Relaxed crystal structures

Ga4TeSe3 (P63mc), relaxed in r2SCAN:
{"group": "P6_3mc", "cell": {"a": 3.857, "c": 33.712}, "sites": [["Ga", "2a", 0, 0, 0], ["Ga", "2a", 0, 0, 0.0725], ["Ga", "2b", "1/3", "2/3", 0.2437], ["Ga", "2b", "1/3", "2/3", 0.3158], ["Te", "2a", 0, 0, 0.356], ["Se", "2a", 0, 0, 0.2105], ["Se", "2b", "1/3", "2/3", 0.4669], ["Se", "2b", "1/3", "2/3", 0.6054]]}

Ga4TeSe3 (Cm), relaxed in r2SCAN:
{"group": "Cm", "cell": {"a": 13.341, "b": 7.703, "c": 8.814, "beta": 104.49}, "sites": [["Ga", "2a", 0.0222, 0, 0.1469], ["Ga", "2a", 0.5242, 0, 0.145], ["Ga", "4b", 0.2762, 0.2534, 0.1454], ["Ga", "2a", 0.9773, 0, 0.8612], ["Ga", "2a", 0.4746, 0, 0.859], ["Ga", "4b", 0.229, 0.2464, 0.8598], ["Te", "2a", 0.218, 0, 0.3062], ["Se", "2a", 0.7131, 0, 0.2749], ["Se", "4b", 0.4629, 0.2504, 0.2771], ["Te", "2a", 0.6176, 0, 0.6995], ["Se", "2a", 0.1226, 0, 0.7305], ["Se", "4b", 0.3725, 0.25, 0.7287]]}

In2TeSe4 (P1), no spin, relaxed in r2SCAN:
{"group": "P1", "cell": {"a": 5.826, "b": 5.704, "c": 6.981, "alpha": 97.6, "beta": 75.25, "gamma": 88.3}, "sites": [["Te", "1a", 0.96, 0.97, 0.98], ["In", "1a", 0.6649, -0.0427, 0.5261], ["In", "1a", 0.1964, 0.4555, 0.4966], ["Se", "1a", 0.4575, 0.1007, 0.2762], ["Se", "1a", 0.9325, 0.6144, 0.2932], ["Se", "1a", 0.3558, 0.7172, 0.769], ["Se", "1a", 0.8362, 0.2652, 0.7552]]}

Al2Te2Se (Imm2), relaxed in r2SCAN:
{"group": "Imm2", "cell": {"a": 4.156, "b": 12.266, "c": 6.011}, "sites": [["Al", "4d", 0, 0.1536, 0], ["Te", "4d", 0, 0.3406, 0.2225], ["Se", "2a", 0, 0, 0.2285]]}

Al2Te2Se (Cc), relaxed in r2SCAN:
{"group": "Cc", "cell": {"a": 12.537, "b": 7.137, "c": 7.994, "beta": 120.88}, "sites": [["Al", "4a", 0, 0.0577, 0], ["Al", "4a", 0.3455, 0.1086, 0.0048], ["Te", "4a", 0.1432, 0.1002, 0.3854], ["Te", "4a", 0.4808, 0.0846, 0.3915], ["Se", "4a", 0.8077, 0.0883, 0.3786]]}

Cd5Te4Se (P3m1), relaxed in r2SCAN:
{"group": "P3m1", "cell": {"a": 4.576, "c": 37.442}, "sites": [["Cd", "1a", 0, 0, 0], ["Cd", "1a", 0, 0, 0.1929], ["Cd", "1a", 0, 0, 0.3856], ["Cd", "1a", 0, 0, 0.5903], ["Cd", "1a", 0, 0, 0.7951], ["Cd", "1b", "1/3", "2/3", 0.0903], ["Cd", "1b", "1/3", "2/3", 0.2832], ["Cd", "1b", "1/3", "2/3", 0.4879], ["Cd", "1b", "1/3", "2/3", 0.6927], ["Cd", "1b", "1/3", "2/3", 0.8975], ["Te", "1a", 0, 0, 0.1168], ["Te", "1a", 0, 0, 0.3098], ["Te", "1a", 0, 0, 0.5145], ["Te", "1a", 0, 0, 0.7193], ["Te", "1a", 0, 0, 0.9239], ["Te", "1b", "1/3", "2/3", 0.4121], ["Te", "1b", "1/3", "2/3", 0.6169], ["Te", "1b", "1/3", "2/3", 0.8216], ["Se", "1b", "1/3", "2/3", 0.0192], ["Se", "1b", "1/3", "2/3", 0.2121]]}

Mg5Te3Se2 (I-4m2), relaxed in r2SCAN:
{"group": "I-4m2", "cell": {"a": 4.443, "c": 30.994}, "sites": [["Mg", "2a", 0, 0, 0], ["Mg", "4e", 0, 0, 0.196], ["Mg", "4e", 0, 0, 0.4116], ["Te", "2c", 0, 0.5, 0.25], ["Te", "4f", 0, 0.5, 0.6421], ["Se", "4f", 0, 0.5, 0.0439]]}

Cd5Te4Se (P3m1), relaxed in r2SCANh:
{"group": "P3m1", "cell": {"a": 4.57, "c": 37.352}, "sites": [["Cd", "1a", 0, 0, 0], ["Cd", "1a", 0, 0, 0.1929], ["Cd", "1a", 0, 0, 0.3857], ["Cd", "1a", 0, 0, 0.5904], ["Cd", "1a", 0, 0, 0.7951], ["Cd", "1b", "1/3", "2/3", 0.0904], ["Cd", "1b", "1/3", "2/3", 0.2833], ["Cd", "1b", "1/3", "2/3", 0.488], ["Cd", "1b", "1/3", "2/3", 0.6928], ["Cd", "1b", "1/3", "2/3", 0.8975], ["Te", "1a", 0, 0, 0.1169], ["Te", "1a", 0, 0, 0.3099], ["Te", "1a", 0, 0, 0.5146], ["Te", "1a", 0, 0, 0.7193], ["Te", "1a", 0, 0, 0.9239], ["Te", "1b", "1/3", "2/3", 0.4122], ["Te", "1b", "1/3", "2/3", 0.6169], ["Te", "1b", "1/3", "2/3", 0.8216], ["Se", "1b", "1/3", "2/3", 0.0193], ["Se", "1b", "1/3", "2/3", 0.2122]]}
